Relaxed structures from a DFT study of a vacancy of Ga next to a vacancy of P in GaP (F-43m)

They can include metastable forms and reference structures, such as a clean host or a free molecule. Learned potentials proposed many of the starting structures, and made any amorphous part.

A periodic cell (127 Ga and 127 P atoms, charge -2), relaxed in r2SCAN:
254
Lattice="-10.9039 10.9039 10.9039 10.9039 -10.9039 10.9039 10.9039 10.9039 -10.9039" pbc="T T T"
P 9.672 12.133 -9.67
Ga 11.016 8.236 -8.235
P 9.58 9.569 -6.887
P 12.291 6.827 -6.827
P 6.822 12.26 -6.821
Ga 5.463 5.462 -5.461
Ga 10.906 5.464 -5.464
Ga 8.218 8.194 -5.502
P 6.817 4.093 -4.092
P 12.27 4.096 -4.095
P 4.093 6.815 -4.092
P 9.546 6.826 -4.1
P 6.835 9.543 -4.114
P 4.088 12.272 -4.084
Ga 5.438 2.731 -2.73
Ga 10.904 2.729 -2.729
Ga 16.382 2.705 -2.705
Ga 2.729 5.436 -2.729
Ga 13.637 5.446 -2.718
Ga 8.18 5.458 -2.735
Ga 5.466 8.179 -2.743
Ga 10.91 8.182 -2.73
Ga 2.726 10.906 -2.725
Ga 8.183 10.908 -2.738
Ga 5.444 13.643 -2.722
Ga 2.705 16.425 -2.665
P 6.805 1.363 -1.363
P 12.27 1.366 -1.365
P 17.747 1.357 -1.357
P 4.083 4.079 -1.355
P 9.538 4.091 -1.365
P 15.001 4.084 -1.36
P 1.364 6.805 -1.362
P 6.817 6.815 -1.365
P 12.267 6.815 -1.362
P 4.096 9.539 -1.37
P 9.541 9.543 -1.365
P 1.361 12.27 -1.362
P 6.814 12.27 -1.367
P 4.078 15.009 -1.355
P 1.351 17.821 -1.29
P 1.235 1.23 -1.23
Ga 2.645 2.659 -0.086
Ga 5.426 0.003 -0.002
Ga 10.906 0.002 -0.001
Ga 16.382 0.003 -0.002
Ga 8.168 2.723 -0.003
Ga 13.638 2.725 0.005
Ga -0.001 5.421 0
Ga 5.442 5.442 -0.01
Ga 10.902 5.452 0.003
Ga 2.727 8.168 -0.006
Ga 8.178 8.177 -0.001
Ga 5.454 10.902 -0.002
Ga 2.723 13.635 0.005
Ga 0.008 16.389 -0.002
P 4.009 1.308 1.34
P -1.324 17.791 1.335
P 6.806 -1.363 1.363
P 12.271 -1.361 1.362
P 17.745 -1.353 1.354
P 9.54 1.363 1.362
P 15.001 1.364 1.364
P 1.354 4.056 1.354
P 6.787 4.064 1.363
P 12.268 4.09 1.366
P -1.363 6.805 1.364
P 4.085 6.807 1.362
P 9.532 6.807 1.367
P 1.361 9.536 1.362
P 6.815 9.539 1.365
P -1.363 12.269 1.361
P 4.09 12.266 1.363
P 1.363 15.002 1.364
Ga 2.614 -0.211 2.576
Ga 19.139 0.091 2.639
Ga -0.083 2.655 2.643
Ga 5.462 -2.741 2.742
Ga 10.909 -2.726 2.726
Ga 16.377 -2.7 2.701
Ga 8.174 -0.006 2.722
Ga 13.637 0.009 2.728
Ga 5.394 2.674 2.705
Ga 10.902 2.727 2.728
Ga 16.369 2.732 2.731
Ga -2.729 5.436 2.73
Ga 2.7 5.425 2.7
Ga 8.158 5.435 2.725
Ga 13.627 5.459 2.735
Ga -0.008 8.168 2.727
Ga 5.447 8.169 2.725
Ga 10.896 8.177 2.736
Ga -2.726 10.905 2.727
Ga 2.726 10.899 2.725
Ga 8.18 10.899 2.735
Ga 0.006 13.634 2.722
Ga 5.46 13.623 2.733
Ga 2.744 16.349 2.732
Ga -2.686 16.406 2.71
P 1.351 1.29 3.987
P 6.828 -4.098 4.099
P 12.268 -4.091 4.091
P 17.729 -4.074 4.075
P 4.071 -1.38 4.064
P 9.543 -1.363 4.09
P 14.998 -1.361 4.086
P 6.803 1.357 4.078
P 12.27 1.374 4.099
P -1.353 4.076 4.08
P 4.074 4.073 4.072
P 9.539 4.087 4.09
P 14.992 4.095 4.096
P -4.093 6.814 4.095
P 1.361 6.806 4.084
P 6.811 6.809 4.09
P 12.265 6.82 4.098
P -1.372 9.538 4.097
P 4.09 9.539 4.09
P 9.54 9.54 4.099
P -4.087 12.269 4.089
P 1.363 12.266 4.089
P 6.821 12.265 4.097
P -1.358 15.005 4.078
P 4.098 14.985 4.097
Ga 13.636 -2.724 5.448
Ga 0.008 0.003 5.42
Ga 5.434 -0.006 5.432
Ga 16.362 0.013 5.443
Ga -2.73 2.731 5.437
Ga 2.705 2.666 5.383
Ga 8.167 2.723 5.445
Ga -0.011 5.44 5.441
Ga 5.44 5.436 5.44
Ga 2.723 8.169 5.446
Ga -2.724 13.639 5.446
Ga 5.466 -5.464 5.465
Ga 10.916 -5.465 5.466
Ga 2.744 -2.732 5.459
Ga 8.188 -2.733 5.461
Ga 10.906 0.003 5.454
Ga 13.627 2.75 5.473
Ga -5.464 5.464 5.468
Ga 10.893 5.463 5.464
Ga -2.746 8.179 5.469
Ga 8.174 8.174 5.469
Ga -5.462 10.915 5.462
Ga -0.002 10.902 5.453
Ga 5.464 10.892 5.464
Ga 2.733 13.622 5.458
P 6.824 -6.824 6.824
P 12.259 -6.831 6.831
P 4.098 -4.097 6.823
P 9.544 -4.097 6.822
P 1.364 -1.363 6.806
P 6.807 -1.365 6.806
P 12.268 -1.364 6.816
P -1.36 1.361 6.799
P 4.078 1.355 6.799
P 9.539 1.368 6.815
P -4.092 4.093 6.817
P 1.364 4.058 6.78
P 6.811 4.087 6.811
P 12.267 4.124 6.846
P -6.83 6.832 6.831
P -1.365 6.814 6.817
P 4.088 6.808 6.809
P 9.551 6.824 6.828
P -4.117 9.542 6.84
P 1.364 9.539 6.814
P 6.829 9.548 6.83
P -6.821 12.259 6.826
P -1.366 12.269 6.813
P 4.097 12.265 6.82
Ga 8.199 -5.479 8.2
Ga 5.46 -2.732 8.185
Ga 10.909 -2.735 8.181
Ga 2.723 -0.005 8.173
Ga 8.174 0 8.174
Ga -0.003 2.722 8.165
Ga 5.444 2.722 8.165
Ga 10.901 2.74 8.182
Ga 2.723 5.431 8.154
Ga -2.737 5.46 8.182
Ga 8.173 5.467 8.173
Ga -5.51 8.199 8.23
Ga -0.002 8.176 8.177
Ga 5.465 8.174 8.172
Ga 10.82 8.261 8.249
Ga -2.736 10.907 8.181
Ga 2.734 10.899 8.179
Ga 10.97 -8.255 8.256
Ga 8.253 10.838 8.255
P 9.547 -6.845 9.548
P 6.821 -4.097 9.544
P 4.09 -1.363 9.542
P 9.538 -1.366 9.538
P 1.361 1.362 9.538
P 6.814 1.367 9.538
P -1.365 4.09 9.536
P 4.088 4.085 9.537
P 9.544 4.106 9.544
P -4.101 6.826 9.548
P 1.366 6.805 9.53
P 6.822 6.821 9.548
P -1.364 9.542 9.541
P 4.097 9.54 9.54
P -6.894 9.564 9.596
P 9.671 9.671 9.675
Ga 8.235 8.265 10.814
Ga 5.464 -5.464 10.916
Ga 2.726 -2.725 10.91
Ga 8.18 -2.735 10.909
Ga -0.002 0.002 10.906
Ga 5.454 0.003 10.906
Ga 10.902 -0.002 10.902
Ga -2.73 2.731 10.905
Ga 2.726 2.725 10.902
Ga 8.183 2.738 10.9
Ga -5.47 5.473 10.911
Ga 0.002 5.45 10.901
Ga 5.458 5.461 10.891
Ga -2.73 8.182 10.911
Ga 2.734 8.176 10.895
Ga 8.253 -8.254 10.97
Ga -8.289 8.329 11.115
P 6.829 -6.83 12.26
P 4.09 -4.09 12.269
P 1.361 -1.361 12.272
P 6.815 -1.364 12.269
P -1.366 1.366 12.27
P 4.096 1.371 12.27
P -4.097 4.098 12.269
P 1.364 4.089 12.268
P 6.835 4.114 12.265
P -6.833 6.84 12.284
P -1.361 6.814 12.267
P 4.094 6.818 12.265
Ga 5.447 -2.724 13.639
Ga 2.727 0.007 13.64
Ga 0.006 2.723 13.639
Ga 5.466 2.744 13.629
Ga -2.716 5.444 13.637
Ga 2.733 5.457 13.628
P 4.085 -1.362 15.001
P 1.364 1.362 15.003
P -1.359 4.082 15.002
P 4.093 4.093 14.993
Ga 2.7 -2.699 16.383
Ga -0.001 0.001 16.387
Ga -2.705 2.705 16.383
Ga 2.729 2.729 16.372
P -1.357 1.356 17.749
P 1.354 -1.353 17.752
Ga 2.645 0.086 19.149

A periodic cell (127 Ga and 127 P atoms, charge -2), relaxed in HSE06:
254
Lattice="-10.9302 10.9302 10.9302 10.9302 -10.9302 10.9302 10.9302 10.9302 -10.9302" pbc="T T T"
Ga 10.999 8.279 -8.279
P 9.567 9.572 -6.866
P 6.838 6.839 -6.839
P 12.287 6.849 -6.849
Ga 5.484 5.473 -5.473
Ga 10.942 5.481 -5.481
Ga 16.391 5.461 -5.461
Ga 8.219 8.22 -5.494
Ga 5.475 10.94 -5.474
P 6.861 4.112 -4.112
P 12.295 4.102 -4.102
P 17.75 4.09 -4.09
P 4.104 6.827 -4.1
P 9.57 6.842 -4.109
P 15.025 6.831 -4.098
P 6.835 9.563 -4.106
P 4.099 12.297 -4.097
P 9.562 12.295 -4.111
Ga 5.492 2.756 -2.756
Ga 10.935 2.733 -2.733
Ga 16.398 2.709 -2.709
Ga 2.76 5.463 -2.709
Ga 8.215 5.477 -2.738
Ga 13.663 5.463 -2.73
Ga 5.474 8.198 -2.736
Ga 10.936 8.205 -2.743
Ga 2.735 10.934 -2.727
Ga 8.199 10.934 -2.742
Ga 5.461 13.673 -2.732
Ga 2.706 16.43 -2.703
P 6.829 1.364 -1.364
P 12.3 1.364 -1.364
P 17.764 1.356 -1.356
P 4.087 4.048 -1.376
P 9.57 4.101 -1.364
P 15.025 4.098 -1.361
P 1.366 6.821 -1.365
P 6.826 6.818 -1.366
P 12.295 6.835 -1.365
P 4.102 9.56 -1.365
P 9.56 9.561 -1.368
P 6.83 12.297 -1.368
P 4.095 15.039 -1.367
P 1.358 17.804 -1.354
Ga 2.659 2.407 -0.316
Ga 5.468 -0.021 0.021
Ga 10.932 -0.002 0.002
Ga 16.407 -0.009 0.009
Ga 8.197 2.727 -0.006
Ga 13.663 2.736 0.016
Ga 0.036 5.416 0.008
Ga 5.447 5.431 -0.012
Ga 10.933 5.469 0.008
Ga 16.388 5.458 0.019
Ga 2.734 8.188 -0.002
Ga 8.194 8.191 0.001
Ga -0.002 10.931 0.003
Ga 5.469 10.929 0.003
Ga 10.928 10.927 0
Ga 2.73 13.674 0.001
Ga 8.197 13.661 0.001
Ga 19.153 2.628 0.105
P 1.245 -1.233 1.233
P 20.614 1.23 1.223
P 1.388 3.919 1.222
P 4.055 1.326 1.326
P 6.847 -1.379 1.379
P 12.3 -1.369 1.369
P 17.781 -1.362 1.362
P 9.568 1.367 1.369
P 15.029 1.367 1.373
P 6.825 4.086 1.362
P 12.3 4.117 1.388
P 17.755 4.096 1.366
P -1.357 6.799 1.359
P 4.088 6.802 1.354
P 9.565 6.834 1.378
P 1.362 9.555 1.364
P 6.831 9.556 1.374
P -1.37 12.298 1.369
P 4.097 12.296 1.365
P 9.562 12.292 1.371
P 1.365 15.041 1.361
P 6.831 15.027 1.366
Ga -0.074 2.645 2.636
Ga 2.704 5.351 2.632
Ga 5.455 -2.738 2.738
Ga 10.93 -2.733 2.733
Ga 16.417 -2.715 2.715
Ga 2.664 -0.091 2.663
Ga 8.198 -0.002 2.737
Ga 13.666 0.003 2.738
Ga 19.196 0.067 2.655
Ga 5.42 2.705 2.684
Ga 10.929 2.738 2.739
Ga 16.398 2.738 2.746
Ga -2.736 5.446 2.74
Ga 8.189 5.457 2.731
Ga -0.002 8.173 2.727
Ga 5.454 8.175 2.726
Ga -2.736 10.929 2.74
Ga 2.729 10.925 2.729
Ga 8.205 10.921 2.748
Ga 0.006 13.673 2.725
Ga 5.463 13.664 2.735
Ga -2.711 16.424 2.71
Ga 2.733 16.413 2.733
Ga 13.655 5.5 2.774
Ga 10.929 8.204 2.757
P 1.372 6.771 4.045
P 6.833 -4.105 4.105
P 12.303 -4.1 4.1
P 4.097 -1.362 4.092
P 9.568 -1.369 4.106
P 15.034 -1.368 4.099
P 1.359 1.354 4.056
P 6.815 1.366 4.08
P 12.297 1.37 4.106
P 17.77 1.359 4.085
P -1.35 4.08 4.074
P 4.084 4.075 4.074
P 9.565 4.105 4.104
P 15.023 4.11 4.113
P -4.102 6.832 4.104
P 6.829 6.826 4.098
P -1.366 9.553 4.096
P 4.091 9.551 4.089
P 9.574 9.571 4.131
P -4.104 12.296 4.113
P 1.365 12.295 4.095
P 6.824 12.286 4.103
P -1.36 15.039 4.088
P 4.095 15.028 4.099
P 12.302 6.885 4.16
Ga 2.733 -2.733 5.448
Ga -0.002 0.002 5.427
Ga -2.735 2.736 5.443
Ga 2.706 2.703 5.43
Ga -0.01 5.447 5.444
Ga 5.45 5.448 5.444
Ga 2.725 8.156 5.43
Ga 10.921 -5.456 5.456
Ga 8.194 -2.736 5.469
Ga 13.671 -2.729 5.468
Ga 5.457 -0.007 5.454
Ga 10.931 0.002 5.471
Ga 8.183 2.733 5.453
Ga 13.657 2.744 5.478
Ga -5.481 5.486 5.482
Ga 10.921 5.486 5.483
Ga -2.741 8.199 5.473
Ga 8.194 8.19 5.484
Ga -5.483 10.942 5.499
Ga 0.002 10.922 5.461
Ga 5.458 10.912 5.472
Ga -2.715 13.669 5.453
Ga 2.732 13.66 5.467
Ga 8.184 13.656 5.473
P 12.324 -6.825 6.825
P 9.561 -4.105 6.841
P 1.365 -1.361 6.819
P 6.831 -1.366 6.833
P 12.298 -1.368 6.837
P 4.095 1.367 6.822
P 9.557 1.369 6.829
P -4.102 4.105 6.828
P 1.363 4.089 6.818
P 6.828 4.102 6.825
P 12.294 4.112 6.842
P -1.365 6.827 6.825
P 4.093 6.818 6.82
P 9.58 6.856 6.85
P 1.37 9.542 6.813
P -4.105 9.569 6.844
P 6.825 9.565 6.834
P -1.36 12.294 6.829
P 4.095 12.291 6.832
P -6.846 6.856 6.855
P 9.528 12.248 6.85
P -6.843 12.306 6.882
Ga 10.737 -8.026 8.026
Ga 8.184 -5.473 8.205
Ga 5.463 -2.735 8.197
Ga 10.934 -2.737 8.204
Ga 2.73 -0.001 8.186
Ga 8.197 -0.001 8.199
Ga -0.009 2.73 8.186
Ga 5.461 2.732 8.188
Ga 10.921 2.745 8.2
Ga -2.747 5.477 8.197
Ga 2.727 5.452 8.186
Ga 8.196 5.487 8.194
Ga -5.51 8.246 8.226
Ga -0.001 8.191 8.192
Ga 5.468 8.184 8.192
Ga -2.734 10.936 8.203
Ga 2.733 10.914 8.194
Ga 10.856 8.294 8.285
Ga 8.222 10.825 8.302
Ga -8.271 11.246 8.523
P 9.528 -6.85 9.613
P 6.824 -4.103 9.574
P 4.097 -1.365 9.565
P 9.562 -1.371 9.568
P 1.362 1.365 9.561
P 6.83 1.368 9.564
P 12.292 1.37 9.565
P -1.373 4.101 9.561
P 4.099 4.097 9.563
P 9.562 4.111 9.565
P -4.115 6.85 9.564
P 1.366 6.824 9.56
P 6.84 6.845 9.572
P -6.875 9.604 9.604
P -1.362 9.561 9.563
P 4.099 9.557 9.563
P 9.684 9.707 9.7
Ga 2.729 -2.729 10.936
Ga 8.205 -2.748 10.94
Ga 5.469 -0.003 10.931
Ga 2.735 2.727 10.926
Ga 8.199 2.742 10.927
Ga -5.473 5.476 10.938
Ga 0.001 5.459 10.928
Ga 5.475 5.474 10.92
Ga 10.928 5.503 10.928
Ga -2.732 8.194 10.932
Ga 2.736 8.192 10.927
Ga 8.266 8.276 10.863
Ga -8.266 8.267 11.021
P 4.091 -4.089 12.309
P 1.362 -1.364 12.305
P 6.831 -1.374 12.304
P 4.102 1.365 12.3
P 1.368 4.093 12.298
P 6.835 4.106 12.298
P -6.833 6.838 12.292
P -1.363 6.824 12.299
P 4.104 6.832 12.298
P 9.567 6.865 12.289
Ga 5.454 -2.726 13.685
Ga 2.734 0.002 13.672
Ga 0.003 2.726 13.667
Ga 5.474 2.736 13.663
Ga -2.736 5.461 13.666
Ga 2.741 5.463 13.659
P 1.366 1.365 15.039
P -1.369 4.089 15.035
P 4.104 4.1 15.033
P 4.088 -1.354 15.058
Ga 0.036 -0.008 16.444
Ga 2.76 2.709 16.398
Ga 2.704 -2.632 16.51
P 1.388 -1.222 17.941

A periodic cell (127 Ga and 127 P atoms, charge +1, net moment 1 μB), relaxed in DD-r2SCAN (10.7% exact exchange):
254
Lattice="-10.8878 10.8878 10.8878 10.8878 -10.8878 10.8878 10.8878 10.8878 -10.8878" pbc="T T T"
Ga 10.867 8.201 -8.201
P 12.271 6.822 -6.822
P 9.518 9.531 -6.804
Ga 10.577 5.722 -5.722
Ga 5.463 5.421 -5.421
Ga 8.136 8.185 -5.445
Ga 8.159 13.614 -5.446
Ga 5.44 16.333 -5.441
P 6.833 4.067 -4.067
P 4.091 6.796 -4.082
P 6.793 9.532 -4.074
P 4.079 12.247 -4.081
P 9.491 6.81 -4.029
Ga 5.464 2.711 -2.711
Ga 16.359 2.734 -2.734
Ga 2.731 5.436 -2.718
Ga 5.454 8.142 -2.713
Ga 10.897 8.201 -2.734
Ga 2.725 10.878 -2.724
Ga 8.166 10.889 -2.721
Ga 5.445 13.607 -2.727
Ga 8.219 5.327 -2.624
Ga 13.868 5.743 -2.407
P 9.7 3.959 -1.459
P 1.365 1.362 -1.362
P 6.842 1.366 -1.366
P 17.682 1.36 -1.36
P 4.092 4.079 -1.36
P 1.362 6.798 -1.364
P 6.824 6.783 -1.365
P 4.087 9.517 -1.364
P 9.521 9.523 -1.356
P 6.803 12.248 -1.361
P 4.083 14.971 -1.368
P 12.239 1.332 -1.332
P 14.977 4.051 -1.333
P 12.188 6.827 -1.307
Ga 8.237 2.784 -0.07
Ga 5.47 0.017 -0.017
Ga 10.843 -0.002 0.003
Ga 16.308 0.002 -0.002
Ga 2.73 2.723 -0.002
Ga 13.541 2.727 0.025
Ga 0.004 5.44 0
Ga 5.457 5.437 0.004
Ga 10.781 5.376 0
Ga 8.159 8.149 0.005
Ga 2.728 8.153 -0.006
Ga 5.447 10.877 -0.007
Ga 2.727 13.601 -0.022
P 6.824 4.073 1.346
P 1.35 9.508 1.347
P 1.356 14.97 1.329
P 1.368 -1.351 1.351
P 6.804 -1.361 1.361
P 12.238 -1.358 1.358
P 17.679 -1.357 1.357
P 4.094 1.361 1.355
P 9.508 1.372 1.359
P 14.95 1.365 1.357
P 20.411 1.361 1.36
P 1.363 4.08 1.358
P 12.224 4.104 1.379
P 17.695 4.073 1.372
P 4.085 6.798 1.359
P 9.523 6.815 1.378
P 14.964 6.807 1.373
P 6.803 9.524 1.36
P -1.366 12.245 1.365
P 4.078 12.242 1.353
Ga 5.445 -2.717 2.717
Ga 10.883 -2.724 2.724
Ga 16.323 -2.722 2.722
Ga 2.727 0.014 2.715
Ga 8.164 0.006 2.718
Ga 13.595 -0.003 2.724
Ga 19.04 0.006 2.715
Ga -0.002 2.728 2.717
Ga 5.457 2.728 2.708
Ga 10.876 2.71 2.724
Ga 16.315 2.722 2.727
Ga -2.722 5.448 2.73
Ga 2.724 5.439 2.72
Ga 8.156 5.44 2.718
Ga 13.597 5.443 2.735
Ga -0.007 8.154 2.724
Ga 5.446 8.155 2.717
Ga 10.881 8.164 2.734
Ga -2.728 10.883 2.739
Ga 2.723 10.85 2.691
Ga 8.17 10.878 2.717
Ga 0.009 13.622 2.687
Ga 5.47 13.59 2.687
Ga 2.705 16.323 2.672
P 6.8 -4.083 4.083
P 12.249 -4.084 4.084
P 17.687 -4.087 4.087
P 4.082 -1.358 4.08
P 9.522 -1.361 4.082
P 14.965 -1.362 4.082
P 1.361 1.367 4.077
P 6.802 1.362 4.082
P 12.243 1.358 4.088
P 17.684 1.361 4.082
P -1.363 4.081 4.083
P 4.087 4.08 4.077
P 9.522 4.083 4.084
P 14.964 4.084 4.089
P -4.087 6.802 4.086
P 1.358 6.795 4.078
P 6.801 6.802 4.086
P 12.246 6.81 4.093
P -1.365 9.51 4.073
P 4.076 9.515 4.081
P 9.525 9.532 4.092
P 1.3 12.195 4.061
P 6.805 12.245 4.084
P -4.064 12.253 4.105
P -1.397 14.917 4.078
P 4.089 14.996 4.065
Ga 2.98 13.296 5.145
Ga 10.894 -5.447 5.447
Ga 8.171 -2.723 5.445
Ga 13.614 -2.731 5.448
Ga -0.01 0.022 5.432
Ga 5.442 0.012 5.443
Ga 10.886 -0.006 5.446
Ga 16.322 0.001 5.442
Ga 2.722 2.729 5.441
Ga 8.164 2.722 5.443
Ga 13.604 2.718 5.446
Ga -0.006 5.445 5.447
Ga 5.44 5.441 5.443
Ga 10.882 5.441 5.443
Ga -2.732 8.17 5.448
Ga 2.709 8.153 5.445
Ga 8.166 8.159 5.44
Ga 5.466 10.85 5.429
Ga 5.479 -5.456 5.457
Ga 2.705 -2.672 5.453
Ga -5.431 10.884 5.451
Ga -0.107 10.888 5.512
Ga -2.668 13.512 5.561
P 6.826 -6.806 6.807
P 12.253 -6.806 6.807
P 4.089 -4.065 6.78
P 9.53 -4.082 6.805
P 6.809 -1.353 6.798
P 12.25 -1.367 6.805
P 1.356 -1.329 6.806
P -1.367 1.366 6.805
P 4.083 1.368 6.805
P 9.525 1.36 6.804
P -4.085 4.084 6.805
P 1.359 4.083 6.804
P 6.802 4.083 6.804
P 12.246 4.084 6.805
P -6.801 6.811 6.809
P -1.366 6.805 6.805
P 4.076 6.799 6.804
P 9.525 6.805 6.807
P -4.064 9.542 6.815
P 1.336 9.509 6.784
P 6.807 9.516 6.815
P -6.796 12.248 6.809
P 4.089 12.221 6.837
P -1.188 12.347 6.929
Ga -2.651 10.958 8.104
Ga 10.894 -8.166 8.166
Ga 8.183 -5.437 8.175
Ga 5.47 -2.687 8.186
Ga 10.893 -2.723 8.169
Ga 2.727 0.022 8.175
Ga 8.17 0.005 8.171
Ga -0.001 2.726 8.166
Ga 5.445 2.727 8.168
Ga 10.887 2.722 8.162
Ga -2.724 5.445 8.166
Ga 2.716 5.442 8.17
Ga 8.159 5.446 8.162
Ga 13.61 5.448 8.159
Ga -5.431 8.18 8.16
Ga -0.012 8.164 8.178
Ga 5.427 8.161 8.166
Ga 10.886 8.171 8.16
Ga -8.158 10.89 8.165
Ga 2.654 10.863 8.161
Ga 8.164 10.89 8.166
P 9.529 -6.809 9.529
P 6.805 -4.084 9.531
P 4.078 -1.353 9.534
P 9.525 -1.363 9.527
P 1.358 1.367 9.534
P 6.803 1.361 9.528
P 12.246 1.354 9.521
P -1.362 4.084 9.528
P 4.08 4.081 9.529
P 9.521 4.083 9.522
P -4.086 6.806 9.526
P 1.355 6.8 9.53
P 6.796 6.806 9.527
P 12.249 6.811 9.521
P -6.794 9.533 9.527
P -1.38 9.529 9.516
P 4.062 9.531 9.523
P 9.523 9.528 9.527
Ga 10.884 -10.879 10.879
Ga 8.164 -8.166 10.886
Ga 5.466 -5.429 10.926
Ga 2.723 -2.691 10.925
Ga 8.17 -2.717 10.898
Ga -0.003 0.002 10.888
Ga 5.447 0.007 10.899
Ga 10.885 0 10.886
Ga -2.718 2.717 10.883
Ga 2.725 2.724 10.898
Ga 8.166 2.721 10.887
Ga -5.446 5.445 10.876
Ga -0.001 5.442 10.894
Ga 5.434 5.446 10.887
Ga 10.878 5.456 10.866
Ga -8.161 8.173 10.874
Ga -2.724 8.17 10.882
Ga 2.707 8.164 10.891
Ga 8.153 8.173 10.882
P 9.525 -4.092 12.244
P -4.079 4.09 12.241
P 6.793 4.074 12.244
P -6.806 6.808 12.246
P -1.366 6.806 12.249
P 9.518 6.804 12.245
P 6.803 -1.36 12.252
P 1.35 -1.347 12.268
P -1.363 1.361 12.251
P 4.087 1.364 12.259
P 1.362 4.083 12.255
P 4.077 6.806 12.25
Ga 5.446 -2.717 13.621
Ga 2.728 0.006 13.623
Ga 0.005 2.719 13.611
Ga 5.454 2.713 13.634
Ga -2.716 5.443 13.611
Ga 2.726 5.44 13.619
Ga 8.136 5.445 13.591
P 4.085 -1.358 14.978
P 1.362 1.364 14.978
P -1.358 4.083 14.97
P 4.091 4.082 14.98
Ga 2.724 -2.72 16.337
Ga 0.004 0 16.336
Ga -2.705 2.713 16.325
Ga 2.731 2.718 16.34
P 1.363 -1.358 17.696
P -1.359 1.36 17.697
